Relaxed structures from a DFT study of these cases:
- pseudomorphic Au on Rh(100)
- Au (Fm-3m)

They can include metastable forms and reference structures, such as a clean host or a free molecule. Learned potentials proposed many of the starting structures, and made any amorphous part.

Whole layers (AuRh9), relaxed in r2SCAN+rVV10 with the first 2 atoms held:
10
Lattice="2.6787 0 0 0 2.6787 0 0 0 37.2" pbc="T T F"
Rh 0 0 2
Rh 1.339 1.339 3.894
Rh 0 0 5.779
Rh 1.339 1.339 7.688
Rh 0 0 9.573
Rh 1.339 1.339 11.46
Rh 0 0 13.365
Rh 1.339 1.339 15.266
Rh 0 0 17.102
Au 1.339 1.339 19.236

Whole layers (AuRh9), relaxed in PBEsol with the first 2 atoms held:
10
Lattice="2.673 0 0 0 2.673 0 0 0 37.1215" pbc="T T F"
Rh 0 0 1.996
Rh 1.337 1.337 3.886
Rh 0 0 5.767
Rh 1.337 1.337 7.671
Rh 0 0 9.555
Rh 1.337 1.337 11.438
Rh 0 0 13.339
Rh 1.337 1.337 15.236
Rh 0 0 17.07
Au 1.337 1.337 19.181

Whole layers (AuRh9), relaxed in rev-vdW-DF2 with the first 2 atoms held:
10
Lattice="2.6953 0 0 0 2.6953 0 0 0 37.4306" pbc="T T F"
Rh 0 0 2.012
Rh 1.348 1.348 3.918
Rh 0 0 5.814
Rh 1.348 1.348 7.734
Rh 0 0 9.632
Rh 1.348 1.348 11.531
Rh 0 0 13.447
Rh 1.348 1.348 15.358
Rh 0 0 17.207
Au 1.348 1.348 19.354

Whole layers (AuRh9), relaxed in RPBE with the first 2 atoms held:
10
Lattice="2.725 0 0 0 2.725 0 0 0 37.8443" pbc="T T F"
Rh 0 0 2.035
Rh 1.363 1.363 3.961
Rh 0 0 5.878
Rh 1.363 1.363 7.82
Rh 0 0 9.739
Rh 1.363 1.363 11.659
Rh 0 0 13.597
Rh 1.363 1.363 15.531
Rh 0 0 17.397
Au 1.363 1.363 19.582

Whole layers (Au2Rh9), relaxed in r2SCAN+rVV10 with the first 2 atoms held:
11
Lattice="2.6787 0 0 0 2.6787 0 0 0 37.2" pbc="T T F"
Rh 0 0 2
Rh 1.339 1.339 3.894
Rh 0.001 0.001 5.78
Rh 1.342 1.342 7.688
Rh 0.003 0.003 9.574
Rh 1.343 1.343 11.46
Rh 0.005 0.005 13.364
Rh 1.345 1.345 15.269
Rh 0.006 0.006 17.101
Au 1.346 1.346 19.248
Au 0.007 0.007 21.56

Whole layers (Au2Rh9), relaxed in PBEsol with the first 2 atoms held:
11
Lattice="2.673 0 0 0 2.673 0 0 0 37.1215" pbc="T T F"
Rh 0 0 1.996
Rh 1.337 1.337 3.886
Rh 0.001 0.001 5.767
Rh 1.338 1.338 7.67
Rh 0.003 0.003 9.553
Rh 1.34 1.34 11.437
Rh 0.004 0.004 13.335
Rh 1.341 1.341 15.236
Rh 0.005 0.005 17.066
Au 1.342 1.342 19.197
Au 0.007 0.007 21.469

Whole layers (Au2Rh9), relaxed in rev-vdW-DF2 with the first 2 atoms held:
11
Lattice="2.6953 0 0 0 2.6953 0 0 0 37.4306" pbc="T T F"
Rh 0 0 2.012
Rh 1.348 1.348 3.918
Rh 0 0 5.815
Rh 1.348 1.348 7.734
Rh 0 0 9.632
Rh 1.347 1.347 11.531
Rh 0 0 13.446
Rh 1.347 1.347 15.362
Rh 0 0 17.207
Au 1.348 1.348 19.366
Au 0 0 21.693

Whole layers (Au2Rh9), relaxed in RPBE with the first 2 atoms held:
11
Lattice="2.725 0 0 0 2.725 0 0 0 37.8443" pbc="T T F"
Rh 0 0 2.035
Rh 1.363 1.363 3.961
Rh 2.724 2.724 5.877
Rh 1.361 1.361 7.819
Rh 2.723 2.723 9.738
Rh 1.359 1.359 11.658
Rh 2.721 2.721 13.593
Rh 1.358 1.358 15.532
Rh 2.72 2.72 17.394
Au 1.357 1.357 19.59
Au 2.714 2.714 21.974

Whole layers (Au3Rh9), relaxed in r2SCAN+rVV10 with the first 2 atoms held:
12
Lattice="2.6787 0 0 0 2.6787 0 0 0 37.2" pbc="T T F"
Rh 0 0 2
Rh 1.339 1.339 3.894
Rh 2.678 2.678 5.78
Rh 1.339 1.339 7.689
Rh 2.677 2.677 9.575
Rh 1.338 1.338 11.462
Rh 2.677 2.677 13.367
Rh 1.337 1.337 15.27
Rh 2.676 2.676 17.107
Au 1.335 1.335 19.249
Au 2.668 2.668 21.558
Au 1.33 1.33 23.867

Whole layers (Au3Rh9), relaxed in PBEsol with the first 2 atoms held:
12
Lattice="2.673 0 0 0 2.673 0 0 0 37.1215" pbc="T T F"
Rh 0 0 1.996
Rh 1.337 1.337 3.886
Rh 0 0 5.767
Rh 1.337 1.337 7.67
Rh 0.001 0.001 9.553
Rh 1.338 1.338 11.437
Rh 0.002 0.002 13.336
Rh 1.339 1.339 15.234
Rh 0.002 0.002 17.069
Au 1.339 1.339 19.197
Au 0.003 0.003 21.481
Au 1.34 1.34 23.749

Whole layers (Au3Rh9), relaxed in rev-vdW-DF2 with the first 2 atoms held:
12
Lattice="2.6953 0 0 0 2.6953 0 0 0 37.4306" pbc="T T F"
Rh 0 0 2.012
Rh 1.348 1.348 3.918
Rh 0 0 5.814
Rh 1.347 1.347 7.733
Rh 0 0 9.632
Rh 1.347 1.347 11.531
Rh 2.695 2.695 13.447
Rh 1.347 1.347 15.361
Rh 2.695 2.695 17.21
Au 1.347 1.347 19.366
Au 2.691 2.691 21.694
Au 1.343 1.343 24.02

Whole layers (Au3Rh9), relaxed in RPBE with the first 2 atoms held:
12
Lattice="2.725 0 0 0 2.725 0 0 0 37.8443" pbc="T T F"
Rh 0 0 2.035
Rh 1.363 1.363 3.961
Rh 2.724 2.724 5.877
Rh 1.36 1.36 7.817
Rh 2.722 2.722 9.736
Rh 1.358 1.358 11.656
Rh 2.72 2.72 13.592
Rh 1.356 1.356 15.528
Rh 2.718 2.718 17.394
Au 1.354 1.354 19.586
Au 2.713 2.713 21.963
Au 1.349 1.349 24.347

Whole layers (AuRh9, net moment 1.8 μB), relaxed in r2SCAN+rVV10 with the first 2 atoms held:
10
Lattice="2.6787 0 0 0 2.6787 0 0 0 37.2" pbc="T T F"
Rh 0 0 2
Rh 1.339 1.339 3.894
Rh 0 0 5.781
Rh 1.339 1.339 7.686
Rh 0 0 9.574
Rh 1.339 1.339 11.471
Rh 0 0 13.373
Rh 1.339 1.339 15.215
Au 0 0 17.361
Rh 1.339 1.339 19.471

Whole layers (AuRh9, net moment 0.7 μB), relaxed in PBEsol with the first 2 atoms held:
10
Lattice="2.673 0 0 0 2.673 0 0 0 37.1215" pbc="T T F"
Rh 0 0 1.996
Rh 1.337 1.337 3.886
Rh 0 0 5.768
Rh 1.337 1.337 7.668
Rh 0 0 9.554
Rh 1.337 1.337 11.446
Rh 0 0 13.345
Rh 1.337 1.337 15.184
Au 0 0 17.306
Rh 1.337 1.337 19.375

Whole layers (AuRh9, net moment 0.8 μB), relaxed in rev-vdW-DF2 with the first 2 atoms held:
10
Lattice="2.6953 0 0 0 2.6953 0 0 0 37.4306" pbc="T T F"
Rh 0 0 2.012
Rh 1.348 1.348 3.918
Rh 0 0 5.816
Rh 1.348 1.348 7.731
Rh 0 0 9.633
Rh 1.348 1.348 11.541
Rh 0 0 13.455
Rh 1.348 1.348 15.309
Au 0 0 17.461
Rh 1.348 1.348 19.568

Whole layers (AuRh9, net moment 1 μB), relaxed in RPBE with the first 2 atoms held:
10
Lattice="2.725 0 0 0 2.725 0 0 0 37.8443" pbc="T T F"
Rh 0 0 2.035
Rh 1.363 1.363 3.961
Rh 0 0 5.878
Rh 1.363 1.363 7.816
Rh 0 0 9.737
Rh 1.363 1.363 11.666
Rh 0 0 13.602
Rh 1.363 1.363 15.472
Au 0 0 17.666
Rh 1.363 1.363 19.81
